Relaxed crystal structures

La2AuSi2 (C2/m), relaxed in r2SCAN:
{"group": "C2/m", "cell": {"a": 11.387, "b": 4.38, "c": 11.067, "beta": 117.84}, "sites": [["La", "4i", 0.1109, 0, 0.4097], ["La", "4i", 0.2858, 0, 0.8479], ["Au", "4i", 0.4411, 0, 0.1831], ["Si", "4i", 0.0312, 0, 0.9121], ["Si", "4i", 0.3959, 0, 0.3915]]}

La2AuSb4 (P-4m2), relaxed in r2SCAN:
{"group": "P-4m2", "cell": {"a": 4.509, "c": 10.089}, "sites": [["La", "2g", 0, 0.5, 0.2585], ["Sb", "2g", 0, 0.5, 0.6493], ["Sb", "1a", 0, 0, 0], ["Sb", "1b", 0.5, 0.5, 0], ["Au", "1d", 0, 0, 0.5]]}

La2AuSb4 (P-4m2), relaxed in PBEsol:
{"group": "P-4m2", "cell": {"a": 4.463, "c": 9.829}, "sites": [["La", "2g", 0, 0.5, 0.2605], ["Sb", "2g", 0, 0.5, 0.656], ["Sb", "1a", 0, 0, 0], ["Sb", "1b", 0.5, 0.5, 0], ["Au", "1d", 0, 0, 0.5]]}

Cs2La6Au3Te12 (Cmcm), relaxed in r2SCAN:
{"group": "Cmcm", "cell": {"a": 13.725, "b": 16.22, "c": 15.902}, "sites": [["Cs", "8g", 0.3282, 0.1132, 0.25], ["La", "8f", 0, 0.3669, 0.0644], ["La", "16h", 0.3337, 0.367, 0.063], ["Au", "4c", 0, 0.8397, 0.25], ["Au", "8g", 0.3244, 0.8487, 0.25], ["Te", "8f", 0, 0.2642, 0.6104], ["Te", "16h", 0.3347, 0.2613, 0.6122], ["Te", "4c", 0, 0.4367, 0.25], ["Te", "8g", 0.3413, 0.4413, 0.25], ["Te", "4a", 0, 0, 0], ["Te", "8e", 0.333, 0, 0]]}

La2AuAs4 (Pm), relaxed in r2SCAN:
{"group": "Pm", "cell": {"a": 4.223, "b": 4.104, "c": 10.032, "beta": 91.68}, "sites": [["La", "1b", 0, 0.5, 0.2485], ["La", "1a", 0.5326, 0, 0.748], ["As", "1b", 0.0256, 0.5, 0.6519], ["As", "1a", 0.5073, 0, 0.3516], ["As", "1a", 0.0857, 0, -0.0084], ["As", "1b", 0.4555, 0.5, 0.0058], ["Au", "1a", 0.0182, 0, 0.4987]]}

La4CuAu2As8 (P1), relaxed in r2SCAN:
{"group": "P1", "cell": {"a": 5.871, "b": 5.841, "c": 10.293, "alpha": 89.68, "beta": 91.01, "gamma": 90.02}, "sites": [["La", "1a", 0.985, 0, 0.244], ["La", "1a", 0.4852, 0.4975, 0.2586], ["La", "1a", -0.0031, 0.5027, 0.7669], ["La", "1a", 0.5003, 0.0047, 0.7533], ["As", "1a", 0.4794, 0.9935, 0.3537], ["As", "1a", -0.0099, 0.5036, 0.3451], ["As", "1a", 0.488, 0.5096, 0.6582], ["As", "1a", -0.0013, 0.998, 0.666], ["As", "1a", 0.2825, 0.2144, 0.0021], ["As", "1a", 0.2812, 0.7863, 1.0012], ["As", "1a", 0.7004, 0.7145, 1.0095], ["As", "1a", 0.702, 0.2861, 0.0096], ["Au", "1a", 0.2319, 0.2514, 0.5061], ["Au", "1a", 0.7534, 0.7506, 0.5052], ["Cu", "1a", 0.2316, 0.7514, 0.506]]}

KLa2AuTe6 (P4/nmm), relaxed in r2SCAN:
{"group": "P4/nmm", "origin": 1, "cell": {"a": 4.529, "c": 30.966}, "sites": [["Te", "2a", 0, 0, 0], ["La", "2c", 0, 0.5, 0.0833], ["Te", "2c", 0, 0.5, 0.889], ["Te", "2c", 0, 0.5, 0.1906], ["La", "2c", 0, 0.5, 0.7799], ["Te", "4f", 0, 0, 0.303], ["K", "2c", 0, 0.5, 0.3992], ["Te", "2c", 0, 0.5, 0.5552], ["Au", "2b", 0, 0, 0.5]]}

LiLa4Au2As8 (P1), relaxed in r2SCAN:
{"group": "P1", "cell": {"a": 5.868, "b": 5.846, "c": 10.343, "alpha": 89.89, "beta": 90.99, "gamma": 90.01}, "sites": [["La", "1a", 0.985, 0, 0.244], ["La", "1a", 0.4873, 0.4958, 0.2576], ["La", "1a", 0.9969, 0.4978, 0.7673], ["La", "1a", 0.5022, 0.0012, 0.7545], ["As", "1a", 0.4868, 0.9975, 0.3517], ["As", "1a", 0.9885, 0.4986, 0.3465], ["As", "1a", 0.4949, 0.5004, 0.6602], ["As", "1a", 0.9971, -0.0024, 0.6649], ["As", "1a", 0.2841, 0.2111, 0.0021], ["As", "1a", 0.2815, 0.7835, 0.0011], ["As", "1a", 0.7005, 0.7115, 0.0096], ["As", "1a", 0.7031, 0.2837, 0.0101], ["Au", "1a", 0.2356, 0.2482, 0.5062], ["Au", "1a", 0.7493, 0.748, 0.5055], ["Li", "1a", 0.2353, 0.7488, 0.5059]]}

La4CuAu2As8 (P2), relaxed in r2SCAN:
{"group": "P2", "cell": {"a": 5.837, "b": 5.867, "c": 10.69, "beta": 105.67}, "sites": [["La", "2e", 0.1176, 0, 0.7381], ["La", "2e", 0.3773, 0.5019, 0.2482], ["Cu", "1a", 0, 0.762, 0], ["Au", "1a", 0, 0.2425, 0], ["Au", "1c", 0.5, 0.7619, 0], ["As", "2e", 0.1667, 0.5092, 0.8479], ["As", "2e", 0.2139, 0.6955, 0.5007], ["As", "2e", 0.2837, 0.2755, 0.4993], ["As", "2e", 0.3269, 0.9993, 0.1602]]}

La4CuAu2As8 (C2), relaxed in r2SCAN:
{"group": "C2", "cell": {"a": 5.986, "b": 19.744, "c": 6.013, "beta": 90.52}, "sites": [["La", "2a", 0, 0, 0], ["La", "2a", 0, 0.2642, 0], ["La", "2b", 0, 0.511, 0.5], ["La", "2b", 0, 0.7526, 0.5], ["Cu", "2a", 0, 0.6956, 0], ["Au", "4c", 0.2422, 0.3833, 0.271], ["As", "2a", 0, 0.4579, 0], ["As", "2a", 0, 0.8146, 0], ["As", "2b", 0, 0.3021, 0.5], ["As", "2b", 0, 0.9618, 0.5], ["As", "4c", 0.2243, 0.1293, 0.7843], ["As", "4c", 0.2237, 0.1312, 0.22]]}

La4CuAu2As8 (Cm), relaxed in r2SCAN:
{"group": "Cm", "cell": {"a": 8.325, "b": 8.323, "c": 10.139, "beta": 90.41}, "sites": [["La", "2a", 0, 0, 0], ["La", "2a", 0.4974, 0, 0.9722], ["La", "4b", 0.2437, 0.2488, 0.5023], ["Cu", "2a", 0.7364, 0, 0.244], ["Au", "4b", 0.4969, 0.239, 0.2448], ["As", "2a", 0.2139, 0, 0.7462], ["As", "2a", 0.4971, 0, 0.4095], ["As", "2a", 0.7792, 0, 0.7467], ["As", "2a", 0.985, 0, 0.3925], ["As", "4b", 0.2464, 0.2564, 0.0889], ["As", "4b", 0.4962, 0.2836, 0.7461]]}
